Relaxed point defects in AgCd2AlTe4 (I-42m)

Each is one defect in a periodic cell, named by the atoms that it adds and removes. Nearby atoms may have rearranged, and its site needn't be the most stable one. Unless it was free, the lattice is the bulk crystal's, which may come from another functional.

One interstitial Cd atom (Ag12Al12Cd25Te48, charge +2), relaxed in r2SCAN+rVV10:
97
Lattice="-9.6457 -9.6457 -6.2629 9.6457 -9.6457 -6.2629 6.4305 -6.4305 12.5257" pbc="T T T"
Cd -0.011 -16.109 -9.344
Te 4.91 -14.253 -7.861
Te 1.588 -17.719 -7.681
Te -1.554 -14.401 -7.735
Al -0.002 -19.253 -6.251
Ag 3.394 -16.078 -6.259
Cd 6.419 -16.079 -6.271
Al 0.004 -12.895 -6.274
Al 6.407 -12.699 -6.259
Te 1.59 -14.431 -4.84
Te -1.547 -11.341 -4.82
Te 4.841 -11.272 -4.755
Te -4.948 -8.004 -4.842
Te 7.949 -7.958 -4.767
Te 1.579 -7.881 -4.82
Te 4.916 -17.901 -4.664
Te 7.918 -14.251 -4.663
Cd -3.222 -6.428 -3.355
Cd 0.219 -9.774 -3.338
Cd -0.012 -16.043 -3.171
Cd -3.213 -12.882 -3.149
Cd 3.172 -12.865 -3.127
Cd -6.474 -9.635 -3.131
Cd 6.418 -9.616 -3.105
Cd 3.208 -6.37 -3.074
Cd 2.966 -19.424 -2.944
Cd 6.422 -16.074 -2.913
Cd 9.85 -12.725 -2.934
Te -1.725 -8.26 -1.609
Te 4.744 -20.979 -1.457
Te -1.69 -14.546 -1.485
Te -4.803 -11.229 -1.51
Te 4.729 -8.092 -1.456
Te 8.144 -17.67 -1.436
Te 1.615 -17.55 -1.425
Te 4.707 -14.493 -1.414
Te 1.649 -11.204 -1.436
Te 8.093 -11.159 -1.44
Te 1.591 -4.771 -1.418
Ag 6.395 -25.667 0.012
Ag 6.381 -19.277 0.001
Al 9.634 -16.085 0.03
Ag -0.018 -12.919 0.002
Ag 6.416 -12.833 0.044
Al -3.23 -9.808 -0.006
Al 3.183 -9.62 -0.002
Ag -0.209 -6.426 -0.009
Ag 6.413 -6.42 0.005
Al 3.18 -3.228 0.001
Al 3.204 -16.073 0.054
Te 8.032 -21.03 1.429
Te 11.165 -11.211 1.429
Te 1.596 -8.07 1.41
Te 1.647 -1.648 1.442
Te 4.749 -17.611 1.497
Te 11.193 -17.625 1.473
Te 1.664 -14.537 1.5
Te 8.088 -14.543 1.47
Te -1.664 -11.243 1.487
Te 4.714 -11.155 1.473
Te 8.093 -8.094 1.471
Te 4.733 -4.746 1.459
Cd 9.398 -19.169 2.944
Cd 3.193 -19.283 3.143
Cd -0.029 -16.086 3.124
Cd 12.847 -16.047 3.124
Cd -3.252 -12.893 3.132
Cd 3.213 -12.858 3.136
Cd 9.627 -12.87 3.124
Cd 0.024 -9.662 3.103
Cd 6.417 -9.64 3.12
Cd 3.21 -6.467 3.069
Cd 6.419 -16.065 3.153
Te 1.493 -17.766 4.794
Te 7.968 -17.727 4.836
Te -1.561 -14.409 4.78
Te 4.871 -14.4 4.805
Te 11.327 -14.376 4.784
Te 1.531 -11.321 4.79
Te 7.967 -11.309 4.764
Te 4.869 -7.969 4.766
Te 1.569 -4.968 4.813
Ag 3.191 -16.095 6.238
Al -0.025 -12.86 6.216
Al 6.424 -12.842 6.218
Ag 3.209 -9.638 6.229
Al 6.412 -6.442 6.233
Ag 9.66 -16.022 6.259
Al 12.841 -12.855 6.293
Ag 9.62 -9.658 6.273
Ag 3.214 -3.25 6.267
Te 4.928 -11.269 7.695
Te 11.302 -11.306 7.743
Te 7.952 -7.964 7.713
Te 4.888 -4.91 7.715
Cd 6.451 -9.615 9.403
Te 4.768 -8.055 11.045

One interstitial Cd atom (Ag12Al12Cd25Te48), relaxed in r2SCAN+rVV10:
97
Lattice="-9.6457 -9.6457 -6.2629 9.6457 -9.6457 -6.2629 6.4305 -6.4305 12.5257" pbc="T T T"
Te -1.646 -17.591 -11.082
Cd -0.007 -16.035 -9.412
Te 4.885 -14.401 -7.94
Te 1.465 -17.831 -7.813
Te -1.555 -14.401 -7.734
Ag 3.138 -16.158 -6.512
Al -0.032 -12.84 -6.284
Ag -3.202 -16.062 -6.233
Al 6.268 -13.013 -6.076
Te 1.538 -20.822 -4.81
Te 4.929 -17.807 -4.786
Te 1.486 -14.364 -4.786
Te 8.149 -14.41 -4.773
Te -7.934 -11.291 -4.835
Te -1.55 -11.299 -4.803
Te 4.878 -11.12 -4.784
Te -4.893 -7.996 -4.837
Te 1.527 -7.961 -4.798
Cd 4.622 -14.665 -4.67
Cd -3.175 -6.464 -3.242
Cd 3.229 -6.437 -3.153
Cd 3.184 -19.285 -3.127
Cd -0.011 -16.087 -3.123
Cd -3.199 -12.872 -3.15
Cd 9.742 -12.806 -3.127
Cd 3.232 -12.679 -3.06
Cd -6.382 -9.671 -3.141
Cd -0.021 -9.619 -3.136
Cd 6.467 -9.542 -3.103
Cd 6.598 -16.069 -3.048
Te 4.733 -20.965 -1.493
Te 1.68 -17.596 -1.457
Te -1.683 -14.549 -1.466
Te -4.74 -11.219 -1.466
Te 8.1 -11.189 -1.495
Te -1.689 -8.089 -1.471
Te 1.696 -4.742 -1.51
Te 8.149 -17.671 -1.395
Te 4.758 -14.525 -1.37
Te 1.614 -11.146 -1.402
Te 4.742 -8.078 -1.434
Ag -0.012 -19.267 0
Ag 6.371 -19.308 0.012
Al 3.212 -16.077 0.048
Al 9.68 -16.059 0.009
Ag -6.398 -12.873 0.047
Ag -0.013 -12.911 0.034
Ag 6.47 -12.84 0.036
Al -3.194 -9.68 -0.018
Al 9.609 -9.673 0.004
Al 3.22 -9.633 0.028
Ag 0.086 -6.464 -0.045
Al 3.22 -3.228 -0.015
Te 8.09 -20.978 1.424
Te 4.74 -17.628 1.502
Te 11.223 -17.586 1.457
Te 1.66 -14.561 1.513
Te 8.124 -14.544 1.474
Te -1.668 -11.201 1.474
Te 4.76 -11.179 1.478
Te 1.688 -8.106 1.504
Te 8.102 -8.116 1.477
Te 4.747 -4.753 1.474
Cd 9.605 -19.245 3.024
Cd 3.184 -19.323 3.119
Cd 6.442 -16.079 3.129
Cd -3.222 -12.864 3.133
Cd 3.22 -12.863 3.128
Cd 9.659 -12.85 3.114
Cd 0.01 -9.664 3.132
Cd 6.43 -9.642 3.148
Cd -0.035 -16.099 3.155
Cd 12.916 -16.144 3.203
Cd 3.225 -6.414 3.154
Te 11.347 -14.387 4.749
Te 1.542 -17.768 4.784
Te 7.974 -17.762 4.781
Te -1.575 -14.421 4.802
Te 4.915 -14.386 4.779
Te 1.54 -11.339 4.798
Te 7.99 -11.319 4.78
Te 4.899 -7.963 4.801
Te 1.564 -4.871 4.814
Ag 3.227 -16.069 6.215
Ag 9.612 -15.995 6.192
Al -0.013 -12.884 6.241
Al 12.86 -12.866 6.248
Al 6.447 -12.844 6.247
Ag 3.214 -9.646 6.252
Al 6.433 -6.436 6.28
Te 4.924 -11.299 7.703
Te 11.31 -11.333 7.699
Te 7.943 -7.99 7.752
Te 4.893 -4.925 7.768
Cd 6.372 -9.613 9.452
Te 4.654 -8.229 11.172
Ag 6.366 -6.493 12.478

One interstitial Cd atom (Ag12Al12Cd25Te48, charge +1, atomic moments summing to 0.6 μB), relaxed in r2SCAN+rVV10:
97
Lattice="-9.6457 -9.6457 -6.2629 9.6457 -9.6457 -6.2629 6.4305 -6.4305 12.5257" pbc="T T T"
Cd -0.024 -16.064 -9.401
Te 1.496 -17.796 -7.77
Te 4.909 -14.388 -7.815
Te -1.553 -14.401 -7.731
Ag 3.124 -16.158 -6.328
Ag -3.216 -16.072 -6.251
Al -6.422 -12.865 -6.261
Al -0.038 -12.834 -6.29
Al 6.461 -12.842 -6.293
Ag -9.63 -9.641 -6.252
Ag 3.221 -22.508 -6.245
Te 4.919 -17.808 -4.754
Te 1.479 -14.363 -4.757
Te 8.012 -14.406 -4.792
Te -7.962 -11.325 -4.796
Te -1.552 -11.313 -4.792
Te 4.898 -11.282 -4.796
Te -4.898 -7.989 -4.799
Te 1.545 -7.965 -4.791
Te 7.972 -7.974 -4.795
Cd 4.675 -14.605 -4.64
Cd -0.026 -9.612 -3.156
Cd -3.182 -6.475 -3.188
Cd 3.18 -19.321 -3.093
Cd -0.034 -16.108 -3.096
Cd -3.217 -12.866 -3.133
Cd 9.679 -12.845 -3.112
Cd -6.414 -9.669 -3.137
Cd 6.449 -9.614 -3.102
Cd 3.22 -6.427 -3.132
Cd 6.575 -16.167 -3.005
Cd 3.111 -12.7 -3.013
Te 4.746 -20.977 -1.455
Te 1.676 -17.609 -1.454
Te -1.683 -14.534 -1.461
Te -4.751 -11.198 -1.461
Te 8.11 -11.187 -1.469
Te -1.68 -8.098 -1.455
Te 4.749 -8.099 -1.458
Te 1.686 -4.753 -1.47
Te 8.178 -17.693 -1.375
Te 4.751 -14.526 -1.423
Te 1.592 -11.104 -1.376
Ag 6.405 -19.324 0.04
Al -3.211 -16.077 0.014
Al 3.2 -16.088 0.037
Al 9.683 -16.062 0.039
Ag -0.029 -12.886 0.04
Ag 6.453 -12.846 0.024
Al -3.193 -9.678 -0.016
Al 9.631 -9.66 0.025
Al 3.234 -9.615 0.044
Ag 0.037 -6.445 -0.015
Te 8.11 -20.991 1.474
Te -1.668 -17.612 1.474
Te 4.751 -17.619 1.483
Te 11.216 -17.614 1.486
Te -4.745 -14.532 1.477
Te 1.676 -14.537 1.489
Te 8.113 -14.538 1.478
Te -1.68 -11.185 1.497
Te 4.759 -11.185 1.482
Te 11.183 -11.191 1.474
Te 1.688 -8.087 1.504
Te 8.098 -8.11 1.474
Te 4.756 -4.754 1.474
Cd 3.203 -19.295 3.132
Cd 9.603 -19.257 3.091
Cd -0.001 -16.081 3.142
Cd 6.426 -16.069 3.13
Cd 12.877 -16.059 3.142
Cd 3.224 -12.866 3.143
Cd 9.644 -12.859 3.143
Cd 0.04 -9.675 3.132
Cd 6.432 -9.646 3.148
Cd -3.221 -12.869 3.152
Cd 3.238 -6.415 3.159
Te 1.539 -17.758 4.795
Te 7.963 -17.748 4.793
Te -1.537 -14.402 4.798
Te 4.898 -14.403 4.798
Te 11.325 -14.4 4.795
Te 1.555 -11.334 4.815
Te 7.974 -11.322 4.799
Te 4.903 -7.968 4.808
Te 1.546 -4.887 4.808
Ag 3.213 -16.075 6.249
Ag 9.631 -16.058 6.247
Al 0.004 -12.873 6.261
Al 6.438 -12.863 6.257
Al 12.853 -12.867 6.274
Ag 3.229 -9.646 6.265
Ag 9.645 -9.649 6.272
Te 4.907 -11.321 7.728
Te 11.32 -11.325 7.733
Cd 6.452 -9.652 9.387
Te 4.783 -8.098 11.05
